Relaxed surfaces of BiRuO4 (P21/c)

Miller indices refer to the conventional cell with roughly a = 7.6 Å, b = 5.4 Å, c = 7.6 Å, beta = 100.5°. A slab's termination, or an adsorbate's site, needn't be the most stable one. Unless it was free, the lattice is the bulk crystal's, which may come from another functional.

A (100) slab with H added as an adsorbate (8 Bi, 1 H, 32 O and 8 Ru atoms, net moment 1 μB), relaxed in r2SCAN with the first 14 atoms held:
49
Lattice="5.4677 0 0 0 7.5534 0 0 0 27.5129" pbc="T T F"
O 3.057 1.014 5.987
O 5.219 4.77 5.982
Bi 1.326 2.298 6.476
Bi 1.472 6.072 6.469
O 0.155 0.342 6.659
O 2.64 4.115 6.66
Ru 4.026 0.773 7.57
O 4.75 2.676 7.64
Ru 4.242 4.551 7.564
O 3.514 6.451 7.614
O 2.215 1.461 8.322
O 0.58 5.259 8.32
O 4.979 0.619 9.306
O 3.286 4.419 9.295
Ru 1.265 1.197 10.041
O 0.875 3.107 10.03
Ru 1.523 4.973 10.042
O 1.945 6.882 10.057
O 2.793 1.531 11.105
O 0.018 5.314 11.115
Bi 4.251 3.365 11.201
Bi 3.955 7.143 11.281
O 0.225 1.052 11.711
O 2.584 4.813 11.685
O 5.218 3.515 13.304
O 2.855 7.338 13.33
Bi 1.464 5.002 13.744
Bi 1.153 1.229 13.787
O 2.644 3.055 13.903
O 5.436 6.826 13.981
O 4.557 1.487 14.972
Ru 4.172 3.398 14.951
O 3.471 5.261 14.953
Ru 3.885 7.184 14.998
O 0.473 3.993 15.693
O 2.185 0.174 15.803
O 3.241 3.102 16.684
O 4.749 6.896 16.756
O 0.63 1.94 17.326
Ru 1.463 3.809 17.412
O 1.974 5.687 17.435
Ru 1.118 7.55 17.415
O 5.306 4.294 18.35
Bi 4.244 2.366 18.518
O 2.688 0.542 18.601
Bi 3.96 6.001 18.606
O 2.431 3.585 19.017
O 0.23 7.389 19.049
H 2.184 0.683 19.419

A (100) slab with H added as an adsorbate (8 Bi, 1 H, 32 O and 8 Ru atoms, net moment 1 μB), relaxed in r2SCAN with the first 14 atoms held:
49
Lattice="5.4677 0 0 0 7.5534 0 0 0 27.5129" pbc="T T F"
O 3.057 1.014 5.987
O 5.219 4.77 5.982
Bi 1.326 2.298 6.476
Bi 1.472 6.072 6.469
O 0.155 0.342 6.659
O 2.64 4.115 6.66
Ru 4.026 0.773 7.57
O 4.75 2.676 7.64
Ru 4.242 4.551 7.564
O 3.514 6.451 7.614
O 2.215 1.461 8.322
O 0.58 5.259 8.32
O 4.979 0.619 9.306
O 3.286 4.419 9.295
Ru 1.264 1.191 10.045
O 0.888 3.107 10.025
Ru 1.521 4.966 10.037
O 1.946 6.88 10.071
O 2.803 1.528 11.098
O 0.022 5.305 11.13
Bi 4.255 3.335 11.19
Bi 3.957 7.143 11.316
O 0.2 1.08 11.686
O 2.567 4.789 11.7
O 5.094 3.493 13.312
O 2.722 7.315 13.302
Bi 1.394 4.993 13.635
Bi 1.058 1.225 13.843
O 2.472 3.044 13.948
O 5.272 6.813 13.869
O 3.354 5.238 14.901
O 4.418 1.452 14.976
Ru 4.053 3.393 14.969
Ru 3.775 7.164 14.952
O 2.011 0.178 15.724
O 0.244 3.908 15.794
O 3.161 3.1 16.716
O 4.699 6.809 16.681
O 1.851 5.674 17.304
O 0.482 1.852 17.403
Ru 1.335 3.747 17.371
Ru 0.984 7.542 17.421
O 2.615 0.457 18.38
Bi 3.944 2.187 18.548
Bi 3.668 6.089 18.532
O 5.236 4.281 18.564
O 2.211 3.562 19.015
O 0.022 7.347 19.016
H 0.282 4.385 19.382

A (100) slab with H added as an adsorbate (8 Bi, 1 H, 32 O and 8 Ru atoms, net moment 1 μB), relaxed in r2SCAN with the first 14 atoms held:
49
Lattice="5.4677 0 0 0 7.5534 0 0 0 27.5129" pbc="T T F"
O 3.057 1.014 5.987
O 5.219 4.77 5.982
Bi 1.326 2.298 6.476
Bi 1.472 6.072 6.469
O 0.155 0.342 6.659
O 2.64 4.115 6.66
Ru 4.026 0.773 7.57
O 4.75 2.676 7.64
Ru 4.242 4.551 7.564
O 3.514 6.451 7.614
O 2.215 1.461 8.322
O 0.58 5.259 8.32
O 4.979 0.619 9.306
O 3.286 4.419 9.295
Ru 1.264 1.2 10.039
O 0.88 3.111 10.028
Ru 1.525 4.976 10.043
O 1.94 6.886 10.064
O 2.799 1.545 11.09
O 0.022 5.309 11.135
Bi 4.257 3.367 11.201
Bi 3.964 7.161 11.288
O 0.216 1.069 11.691
O 2.567 4.798 11.69
O 5.136 3.532 13.338
O 2.805 7.344 13.315
Bi 1.405 5.008 13.7
Bi 1.106 1.227 13.813
O 5.35 6.835 13.876
O 2.547 3.053 13.963
O 4.49 1.482 14.987
Ru 4.091 3.395 14.991
O 3.409 5.265 14.957
Ru 3.845 7.166 14.966
O 2.087 0.163 15.72
O 0.402 4.03 15.699
O 3.193 3.144 16.743
O 4.802 6.867 16.681
O 0.63 1.919 17.347
Ru 1.151 0.018 17.445
Ru 1.303 3.829 17.368
O 1.846 5.718 17.467
O 2.735 0.463 18.378
O 5.257 4.212 18.447
Bi 4.151 2.21 18.49
Bi 3.928 6.067 18.524
O 0.112 7.46 19.027
O 2.364 3.61 19.146
H 1.771 3.287 19.834

A (100) slab with H added as an adsorbate (8 Bi, 1 H, 32 O and 8 Ru atoms, net moment 1 μB), relaxed in r2SCAN with the first 14 atoms held:
49
Lattice="5.4677 0 0 0 7.5534 0 0 0 27.5129" pbc="T T F"
O 3.057 1.014 5.987
O 5.219 4.77 5.982
Bi 1.326 2.298 6.476
Bi 1.472 6.072 6.469
O 0.155 0.342 6.659
O 2.64 4.115 6.66
Ru 4.026 0.773 7.57
O 4.75 2.676 7.64
Ru 4.242 4.551 7.564
O 3.514 6.451 7.614
O 2.215 1.461 8.322
O 0.58 5.259 8.32
O 4.979 0.619 9.306
O 3.286 4.419 9.295
Ru 1.272 1.2 10.042
O 0.871 3.111 10.044
Ru 1.532 4.98 10.039
O 1.935 6.889 10.048
O 2.788 1.54 11.115
O 0.01 5.32 11.107
Bi 4.285 3.382 11.248
Bi 3.993 7.154 11.237
O 0.227 1.043 11.693
O 2.577 4.826 11.69
O 5.343 3.55 13.322
O 3.017 7.339 13.346
Bi 1.287 1.245 13.739
Bi 1.587 5.003 13.782
O 2.78 3.06 13.908
O 0.12 6.842 13.962
O 4.723 1.496 14.985
Ru 4.302 3.397 14.975
O 3.635 5.27 14.973
Ru 4.058 7.18 14.999
O 2.273 0.237 15.717
O 0.586 3.983 15.718
O 3.341 3.115 16.687
O 4.946 6.907 16.757
Ru 1.372 0.064 17.377
O 0.824 1.952 17.434
Ru 1.519 3.802 17.447
O 2.054 5.708 17.383
O 5.41 4.249 18.387
O 2.888 0.452 18.457
Bi 4.211 2.297 18.526
Bi 3.99 6 18.51
O 2.548 3.664 19.032
O 0.315 7.413 19.151
H 0.909 7.122 19.853

A (100) slab (8 Bi, 32 O and 8 Ru atoms), relaxed in r2SCAN with the first 14 atoms held:
48
Lattice="5.4677 0 0 0 7.5534 0 0 0 27.5129" pbc="T T F"
O 3.057 1.014 5.987
O 5.219 4.77 5.982
Bi 1.326 2.298 6.476
Bi 1.472 6.072 6.469
O 0.155 0.342 6.659
O 2.64 4.115 6.66
Ru 4.026 0.773 7.57
O 4.75 2.676 7.64
Ru 4.242 4.551 7.564
O 3.514 6.451 7.614
O 2.215 1.461 8.322
O 0.58 5.259 8.32
O 4.979 0.619 9.306
O 3.286 4.419 9.295
Ru 1.269 1.198 10.043
O 0.876 3.109 10.036
Ru 1.527 4.977 10.043
O 1.938 6.886 10.055
O 2.798 1.54 11.096
O 0.013 5.313 11.114
Bi 4.267 3.372 11.219
Bi 3.983 7.154 11.259
O 0.228 1.053 11.695
O 2.565 4.809 11.693
O 5.241 3.538 13.318
O 2.904 7.333 13.321
Bi 1.203 1.217 13.793
Bi 1.486 4.989 13.755
O 2.672 3.05 13.918
O 5.458 6.831 13.899
O 4.594 1.481 14.975
Ru 4.2 3.392 14.971
O 3.532 5.258 14.958
Ru 3.942 7.167 14.97
O 2.183 0.173 15.717
O 0.492 3.97 15.708
O 3.257 3.128 16.691
O 4.89 6.885 16.693
Ru 1.229 0.039 17.448
O 0.721 1.914 17.372
Ru 1.444 3.816 17.443
O 1.956 5.691 17.396
O 2.83 0.474 18.353
O 5.316 4.248 18.355
Bi 4.145 2.292 18.538
Bi 3.998 6.072 18.544
O 2.415 3.576 19.027
O 0.252 7.373 19.03

A (100) slab (8 Bi, 32 O and 8 Ru atoms), relaxed in r2SCAN:
48
Lattice="5.4677 0 0 0 7.5534 0 0 0 27.5129" pbc="T T F"
O 3.026 1 7.235
O 5.175 4.778 7.235
Bi 1.292 2.29 7.717
Bi 1.443 6.067 7.717
O 0.127 0.331 7.919
O 2.607 4.108 7.918
Ru 3.991 0.763 8.82
Ru 4.211 4.54 8.82
O 4.733 2.672 8.876
O 3.469 6.449 8.876
O 2.186 1.471 9.57
O 0.548 5.248 9.57
O 4.948 0.626 10.549
O 3.253 4.402 10.549
Ru 1.237 1.195 11.29
O 0.826 3.105 11.298
Ru 1.497 4.972 11.29
O 1.908 6.881 11.298
O 2.758 1.533 12.354
O 5.444 5.31 12.353
Bi 4.247 3.368 12.492
Bi 3.955 7.145 12.493
O 0.197 1.042 12.943
O 2.537 4.819 12.943
O 5.271 3.54 14.57
O 2.931 7.317 14.57
Bi 1.221 1.214 15.02
Bi 1.513 4.991 15.02
O 2.71 3.049 15.16
O 0.024 6.826 15.159
O 4.642 1.478 16.215
Ru 4.231 3.387 16.223
O 3.56 5.254 16.215
Ru 3.971 7.164 16.223
O 2.215 0.18 16.964
O 0.519 3.957 16.964
O 3.282 3.111 17.943
O 4.92 6.888 17.942
O 0.735 1.91 18.637
O 1.999 5.687 18.637
Ru 1.257 0.042 18.692
Ru 1.478 3.819 18.693
O 2.861 0.474 19.594
O 5.341 4.251 19.595
Bi 4.177 2.292 19.795
Bi 4.026 6.069 19.795
O 2.442 3.581 20.278
O 0.292 7.359 20.278

A (100) slab with OH added as an adsorbate (8 Bi, 1 H, 33 O and 8 Ru atoms, net moment 0.4 μB), relaxed in r2SCAN with the first 34 atoms held:
50
Lattice="5.4677 0 0 0 7.5534 0 0 0 27.5129" pbc="T T F"
O 3.026 1 5.985
O 5.175 4.778 5.985
Bi 1.292 2.29 6.467
Bi 1.443 6.067 6.467
O 0.127 0.331 6.669
O 2.607 4.108 6.668
Ru 3.991 0.763 7.57
O 4.733 2.672 7.626
Ru 4.211 4.54 7.57
O 3.469 6.449 7.626
O 2.186 1.471 8.32
O 0.548 5.248 8.32
O 4.948 0.626 9.299
O 3.253 4.402 9.299
Ru 1.237 1.195 10.04
O 0.826 3.105 10.048
Ru 1.497 4.972 10.04
O 1.908 6.881 10.048
O 2.758 1.533 11.104
O 5.444 5.31 11.103
Bi 4.247 3.368 11.242
Bi 3.955 7.145 11.243
O 0.197 1.042 11.693
O 2.537 4.819 11.693
O 5.271 3.54 13.32
O 2.931 7.317 13.32
Bi 1.221 1.214 13.77
Bi 1.513 4.991 13.77
O 2.71 3.049 13.91
O 0.024 6.826 13.909
O 4.642 1.478 14.965
Ru 4.231 3.387 14.973
O 3.56 5.254 14.965
Ru 3.971 7.164 14.973
O 2.222 0.164 15.713
O 0.503 3.936 15.736
O 4.999 6.973 16.558
O 3.268 3.075 16.678
O 1.899 5.621 17.382
Ru 1.214 7.482 17.432
O 0.757 1.862 17.454
Ru 1.434 3.739 17.467
O 2.817 0.335 18.335
Bi 4.137 2.186 18.527
O 5.362 4.117 18.472
Bi 3.923 5.907 18.69
O 2.536 3.636 19.012
O 0.238 7.197 18.979
O 3.654 5.954 20.744
H 2.885 5.416 20.974

A (100) slab with OH added as an adsorbate (8 Bi, 1 H, 33 O and 8 Ru atoms, net moment 1 μB), relaxed in r2SCAN with the first 34 atoms held:
50
Lattice="5.4677 0 0 0 7.5534 0 0 0 27.5129" pbc="T T F"
O 3.026 1 5.985
O 5.175 4.778 5.985
Bi 1.292 2.29 6.467
Bi 1.443 6.067 6.467
O 0.127 0.331 6.669
O 2.607 4.108 6.668
Ru 3.991 0.763 7.57
O 4.733 2.672 7.626
Ru 4.211 4.54 7.57
O 3.469 6.449 7.626
O 2.186 1.471 8.32
O 0.548 5.248 8.32
O 4.948 0.626 9.299
O 3.253 4.402 9.299
Ru 1.237 1.195 10.04
O 0.826 3.105 10.048
Ru 1.497 4.972 10.04
O 1.908 6.881 10.048
O 2.758 1.533 11.104
O 5.444 5.31 11.103
Bi 4.247 3.368 11.242
Bi 3.955 7.145 11.243
O 0.197 1.042 11.693
O 2.537 4.819 11.693
O 5.271 3.54 13.32
O 2.931 7.317 13.32
Bi 1.221 1.214 13.77
Bi 1.513 4.991 13.77
O 2.71 3.049 13.91
O 0.024 6.826 13.909
O 4.642 1.478 14.965
Ru 4.231 3.387 14.973
O 3.56 5.254 14.965
Ru 3.971 7.164 14.973
O 2.219 0.158 15.724
O 0.547 4.01 15.669
O 3.296 3.107 16.717
O 4.92 6.884 16.706
O 0.735 1.903 17.293
Ru 1.452 3.795 17.371
Ru 1.29 7.544 17.429
O 1.981 5.703 17.508
O 5.314 4.252 18.321
O 2.827 0.502 18.412
Bi 4.37 2.229 18.502
Bi 4.078 6.097 18.577
O 0.249 7.486 19.034
O 2.35 3.455 19.13
H 1.775 1.701 19.663
O 1.571 2.596 20.012

A (100) slab with OH added as an adsorbate (8 Bi, 1 H, 33 O and 8 Ru atoms, net moment 1 μB), relaxed in r2SCAN with the first 34 atoms held:
50
Lattice="5.4677 0 0 0 7.5534 0 0 0 27.5129" pbc="T T F"
O 3.026 1 5.985
O 5.175 4.778 5.985
Bi 1.292 2.29 6.467
Bi 1.443 6.067 6.467
O 0.127 0.331 6.669
O 2.607 4.108 6.668
Ru 3.991 0.763 7.57
O 4.733 2.672 7.626
Ru 4.211 4.54 7.57
O 3.469 6.449 7.626
O 2.186 1.471 8.32
O 0.548 5.248 8.32
O 4.948 0.626 9.299
O 3.253 4.402 9.299
Ru 1.237 1.195 10.04
O 0.826 3.105 10.048
Ru 1.497 4.972 10.04
O 1.908 6.881 10.048
O 2.758 1.533 11.104
O 5.444 5.31 11.103
Bi 4.247 3.368 11.242
Bi 3.955 7.145 11.243
O 0.197 1.042 11.693
O 2.537 4.819 11.693
O 5.271 3.54 13.32
O 2.931 7.317 13.32
Bi 1.221 1.214 13.77
Bi 1.513 4.991 13.77
O 2.71 3.049 13.91
O 0.024 6.826 13.909
O 4.642 1.478 14.965
Ru 4.231 3.387 14.973
O 3.56 5.254 14.965
Ru 3.971 7.164 14.973
O 2.214 0.18 15.71
O 0.532 3.99 15.697
O 3.328 3.112 16.736
O 4.936 6.877 16.683
Ru 1.297 0.008 17.432
O 0.762 1.917 17.362
Ru 1.473 3.816 17.38
O 1.979 5.71 17.443
O 2.878 0.461 18.351
Bi 4.333 2.179 18.504
O 5.39 4.228 18.457
Bi 4.073 6.068 18.528
O 0.252 7.448 19.018
O 2.504 3.671 19.099
H 0.951 3.795 20.116
O 1.74 3.234 20.251

A (100) slab (8 Bi, 32 O and 8 Ru atoms), relaxed in HSE06+D4 with the first 34 atoms held:
48
Lattice="5.4677 0 0 0 7.5534 0 0 0 27.5129" pbc="T T F"
O 3.026 1 5.985
O 5.175 4.778 5.985
Bi 1.292 2.29 6.467
Bi 1.443 6.067 6.467
O 0.127 0.331 6.669
O 2.607 4.108 6.668
Ru 3.991 0.763 7.57
O 4.733 2.672 7.626
Ru 4.211 4.54 7.57
O 3.469 6.449 7.626
O 2.186 1.471 8.32
O 0.548 5.248 8.32
O 4.948 0.626 9.299
O 3.253 4.402 9.299
Ru 1.237 1.195 10.04
O 0.826 3.105 10.048
Ru 1.497 4.972 10.04
O 1.908 6.881 10.048
O 2.758 1.533 11.104
O 5.444 5.31 11.103
Bi 4.247 3.368 11.242
Bi 3.955 7.145 11.243
O 0.197 1.042 11.693
O 2.537 4.819 11.693
O 5.271 3.54 13.32
O 2.931 7.317 13.32
Bi 1.221 1.214 13.77
Bi 1.513 4.991 13.77
O 2.71 3.049 13.91
O 0.024 6.826 13.909
O 4.642 1.478 14.965
Ru 4.231 3.387 14.973
O 3.56 5.254 14.965
Ru 3.971 7.164 14.973
O 2.233 0.16 15.706
O 0.5 3.937 15.706
O 3.274 3.111 16.664
O 4.928 6.888 16.664
Ru 1.265 0.031 17.424
O 0.752 1.884 17.37
Ru 1.47 3.808 17.424
O 1.982 5.661 17.371
O 2.853 0.442 18.308
O 5.349 4.218 18.309
Bi 4.168 2.279 18.468
Bi 4.035 6.056 18.468
O 2.432 3.558 18.977
O 0.302 7.335 18.977

A (100) slab with OH added as an adsorbate (8 Bi, 1 H, 33 O and 8 Ru atoms, net moment 1 μB), relaxed in HSE06+D4 with the first 34 atoms held:
50
Lattice="5.4677 0 0 0 7.5534 0 0 0 27.5129" pbc="T T F"
O 3.026 1 5.985
O 5.175 4.778 5.985
Bi 1.292 2.29 6.467
Bi 1.443 6.067 6.467
O 0.127 0.331 6.669
O 2.607 4.108 6.668
Ru 3.991 0.763 7.57
O 4.733 2.672 7.626
Ru 4.211 4.54 7.57
O 3.469 6.449 7.626
O 2.186 1.471 8.32
O 0.548 5.248 8.32
O 4.948 0.626 9.299
O 3.253 4.402 9.299
Ru 1.237 1.195 10.04
O 0.826 3.105 10.048
Ru 1.497 4.972 10.04
O 1.908 6.881 10.048
O 2.758 1.533 11.104
O 5.444 5.31 11.103
Bi 4.247 3.368 11.242
Bi 3.955 7.145 11.243
O 0.197 1.042 11.693
O 2.537 4.819 11.693
O 5.271 3.54 13.32
O 2.931 7.317 13.32
Bi 1.221 1.214 13.77
Bi 1.513 4.991 13.77
O 2.71 3.049 13.91
O 0.024 6.826 13.909
O 4.642 1.478 14.965
Ru 4.231 3.387 14.973
O 3.56 5.254 14.965
Ru 3.971 7.164 14.973
O 2.249 0.128 15.722
O 0.493 3.931 15.714
O 5.033 6.919 16.572
O 3.233 3.078 16.67
O 0.711 1.848 17.37
Ru 1.41 3.674 17.431
O 1.977 5.62 17.439
Ru 1.26 7.461 17.422
O 2.853 0.359 18.3
O 5.282 4.176 18.319
Bi 4.122 2.225 18.488
Bi 4.015 6.009 18.484
O 2.336 3.42 18.996
O 0.285 7.198 18.965
H 2.797 5.009 20.446
O 3.548 5.618 20.457

A (011) slab (24 Bi, 96 O and 24 Ru atoms), relaxed in r2SCAN:
144
Lattice="9.3247 0 0 -2.4067 14.7623 0 0 0 28.8559" pbc="T T F"
O -0.029 4.877 7.115
O -1.232 12.258 7.115
O 0.744 2.264 7.691
O -0.459 9.645 7.691
O 8.063 0.173 8.401
Ru 0.043 3.727 8.369
O 6.859 7.555 8.401
Ru -1.16 11.108 8.369
Bi 0.85 0.038 8.666
Bi -0.353 7.419 8.666
O 3.727 4.398 8.845
O 2.523 11.779 8.845
O 7.814 2.978 9.127
O 6.61 10.359 9.127
O 5.68 1.422 9.395
O 4.476 8.803 9.395
O -0.848 5.45 9.501
O -2.051 12.831 9.501
Bi 6.307 4.936 9.592
Bi 5.104 12.317 9.592
O 1.24 3.897 9.771
O 0.037 11.279 9.771
Ru 7.415 1.18 9.898
Ru 6.212 8.561 9.898
Ru 3.158 3.662 10.295
Ru 1.955 11.043 10.295
O 0.109 1.061 10.4
O -1.094 8.442 10.4
Bi 3.212 7.338 10.568
Bi 2.009 14.719 10.568
O 5.651 6.792 10.658
O 4.448 14.173 10.658
O 2.979 1.892 10.87
O 0.96 6.934 10.883
O 1.776 9.273 10.871
O -0.243 14.315 10.883
O 5.018 3.623 10.995
O 3.814 11.005 10.995
O 7.165 4.69 11.61
O 2.699 4.883 11.587
Bi 0.119 5.001 11.603
O 5.961 12.071 11.61
O 1.495 12.264 11.588
Bi -1.085 12.382 11.603
O 7.065 1.874 11.733
O 5.861 9.255 11.733
Ru 1.411 1.03 11.926
Ru 0.208 8.411 11.926
Ru 6.139 3.344 12.546
Ru 4.935 10.725 12.546
O 5.034 -0.001 12.573
O 3.83 7.38 12.573
O -0.812 6.971 12.778
O -2.015 14.352 12.779
O 0.603 2.453 12.872
O -0.601 9.834 12.872
Bi 6.083 6.93 12.987
Bi 4.879 14.311 12.987
O 2.595 0.775 13.488
O 1.391 8.156 13.488
O 4.775 2.464 13.619
O 5.304 4.911 13.56
O 3.571 9.845 13.62
O 4.101 12.292 13.56
O 7.445 3.283 13.998
Bi 3.137 4.303 13.955
O 0.436 4.832 14.003
O 6.242 10.664 13.998
Bi 1.934 11.684 13.955
O -0.767 12.213 14.004
Ru 4.344 0.686 14.259
Ru 3.141 8.067 14.259
Ru -0.016 3.037 14.597
Ru -1.22 10.418 14.597
O 6.208 0.439 14.858
O 2.689 6.272 14.852
Bi -0.013 6.801 14.901
O 5.004 7.82 14.858
O 1.485 13.653 14.852
Bi -1.216 14.182 14.901
O 8.878 1.258 15.237
O 7.675 8.64 15.236
O 7.145 6.193 15.295
O 5.942 13.574 15.296
O 1.733 2.948 15.368
O 0.53 10.329 15.368
Bi 6.367 4.174 15.869
Bi 5.163 11.555 15.869
O 3.725 1.27 15.984
O 2.522 8.651 15.984
O 3.937 4.132 16.077
O 2.733 11.513 16.077
Ru 7.514 0.379 16.31
O 8.619 3.723 16.283
Ru 6.311 7.76 16.31
O 7.416 11.105 16.283
Ru 2.917 2.692 16.93
Ru 1.713 10.073 16.93
O 6.588 1.848 17.123
O 5.385 9.23 17.123
O 5.285 6.414 17.246
O 4.081 13.795 17.246
Bi 3.006 6.102 17.253
O 0.426 6.221 17.268
Bi 1.803 13.483 17.253
O -0.778 13.602 17.268
O 8.635 0.099 17.861
O 7.432 7.48 17.861
O 1.349 1.831 17.985
O 2.164 4.17 17.973
O 0.146 9.212 17.985
O 0.961 11.551 17.973
O 6.798 4.312 18.197
O 5.595 11.693 18.197
Bi -0.087 3.766 18.288
Bi -1.291 11.147 18.288
O 4.219 2.661 18.456
O 3.015 10.042 18.456
Ru 1.17 0.061 18.561
Ru -0.034 7.442 18.56
Ru 6.238 2.543 18.958
Ru 5.034 9.924 18.958
O 1.885 7.206 19.085
O 0.681 14.587 19.085
Bi 6.142 6.167 19.264
Bi 4.939 13.549 19.264
O 3.973 5.653 19.355
O 2.769 13.035 19.355
O 7.973 2.3 19.461
O 6.77 9.681 19.461
O 5.839 0.744 19.729
O 4.636 8.125 19.729
O -0.602 6.706 20.011
O -1.806 14.087 20.011
Bi 3.478 3.684 20.19
Bi 2.275 11.065 20.19
O 5.59 3.549 20.455
Ru 3.081 7.376 20.487
O 4.387 10.93 20.455
Ru 1.878 14.758 20.487
O 3.583 1.459 21.165
O 2.38 8.84 21.165
O 3.154 6.226 21.741
O 1.95 13.608 21.741

A (11-1) slab (24 Bi, 96 O and 24 Ru atoms), relaxed in r2SCAN with the first 52 atoms held:
144
Lattice="9.3247 0 0 0.5058 16.295 0 0 0 26.4955" pbc="T T F"
O 4.515 6.861 11.214
O 9.431 15.008 11.214
O 1.805 5.976 11.297
O 6.72 14.123 11.297
Ru 6.384 7.092 11.787
Ru 1.974 15.24 11.787
O 2.069 3.3 12.129
O 6.715 3.31 12.15
O 6.984 11.448 12.129
O 2.305 11.458 12.15
O 8.978 4.55 12.176
O 4.569 12.697 12.176
Bi 7.89 0.582 12.285
Bi 3.481 8.729 12.285
Bi 4.347 3.287 12.352
Bi 9.262 11.434 12.352
O 0.843 0.568 12.508
O 5.522 0.558 12.487
O 8.174 7.466 12.461
O 1.113 8.706 12.487
O 5.759 8.716 12.508
O 3.765 15.614 12.461
Ru 1.444 4.923 12.85
Ru 6.359 13.071 12.85
O 6.023 6.04 13.34
O 1.613 14.188 13.34
O 3.312 5.155 13.423
O 8.228 13.303 13.423
O 3.647 1.816 13.915
Ru 9.343 8.119 13.903
O 8.562 9.964 13.915
Ru 4.934 16.267 13.903
O 0.797 6.38 14.041
O 5.712 14.528 14.041
Bi 7.612 4.13 14.09
Bi 3.202 12.277 14.09
O 8.118 1.932 14.152
O 3.709 10.079 14.152
Bi 1.42 1.673 14.532
O 0.913 3.871 14.469
Bi 6.335 9.82 14.532
O 5.828 12.018 14.469
O 3.825 7.57 14.581
O 8.74 15.717 14.581
O 5.384 3.986 14.706
Ru 4.603 5.831 14.719
O 0.975 12.134 14.706
Ru 9.518 13.978 14.719
O 5.719 0.647 15.199
O 1.309 8.795 15.199
O 7.923 7.91 15.281
O 3.514 16.057 15.281
O 9.357 4.697 6.41
O 4.947 12.845 6.41
O 5.257 1.634 7.875
Ru 0.445 5.207 7.947
O 0.847 9.781 7.875
Ru 5.36 13.355 7.947
Bi 6.393 7.383 8.194
Bi 1.984 15.531 8.193
O 0.547 1.137 8.252
O 2.872 2.864 8.304
O 5.462 9.285 8.252
O 7.787 11.012 8.304
Bi 7.523 1.42 8.522
O 2.115 5.617 8.479
O 4.499 6.55 8.512
Bi 3.113 9.568 8.522
O 7.03 13.765 8.479
O 9.414 14.698 8.512
O 8.812 6.644 8.575
O 4.402 14.792 8.575
Ru 4.555 2.899 8.961
Ru 9.47 11.046 8.961
O 9.253 4.029 9.302
O 4.844 12.176 9.303
O 6.563 3.257 9.37
O 2.153 11.404 9.37
Ru 3.303 6.142 9.901
O 2.449 8.048 9.874
Ru 8.219 14.29 9.901
O 7.364 16.196 9.874
Bi 1.425 2.228 9.956
Bi 6.34 10.375 9.956
O 6.925 8.107 10.14
O 2.515 16.254 10.14
O 4.063 4.431 10.181
O 8.978 12.579 10.181
O 4.187 1.85 10.463
O 9.103 9.998 10.463
O 8.49 2.026 10.589
Bi 0.24 7.711 10.589
O 4.081 10.174 10.589
Bi 5.155 15.859 10.589
Ru 7.767 3.939 10.733
O 7.002 5.626 10.662
Ru 3.358 12.087 10.733
O 2.592 13.773 10.662
Ru 7.509 0.829 15.719
Ru 3.1 8.976 15.719
O 8.329 5.268 16.03
O 3.92 13.415 16.03
O 3.626 5.165 16.228
O 5.818 6.428 16.198
O 8.541 13.313 16.228
O 1.408 14.575 16.198
O 9.332 1.107 16.348
Bi 4.6 2.702 16.316
O 4.923 9.255 16.348
Bi 9.515 10.85 16.316
Bi 1.187 4.77 16.447
Bi 6.102 12.917 16.447
O 2.146 2.673 16.548
O 7.061 10.821 16.548
O 6.905 2.487 16.699
O 2.495 10.635 16.699
Ru 7.655 6.83 16.854
Ru 3.245 14.978 16.854
O 2.817 7.722 17.214
O 7.732 15.87 17.214
O 9.42 7.143 17.594
O 5.01 15.29 17.594
O 1.982 0.143 17.867
Ru 0.867 1.653 17.881
O 0.11 3.481 17.923
O 6.898 8.29 17.867
Ru 5.783 9.801 17.881
O 5.026 11.628 17.923
O 5.056 3.857 18.136
Bi 4.817 5.957 18.074
O 0.647 12.004 18.136
Bi 9.732 14.105 18.074
O 7.052 5.622 18.347
O 2.643 13.769 18.347
Ru 1.521 7.767 18.525
Ru 6.437 15.915 18.525
Bi 7.29 3.411 18.607
Bi 2.88 11.558 18.607
O 9.095 1.195 19.18
O 4.685 9.342 19.18
O 5.763 1.165 19.255
O 1.354 9.312 19.255
O 2.218 6.531 19.512
O 7.134 14.679 19.512
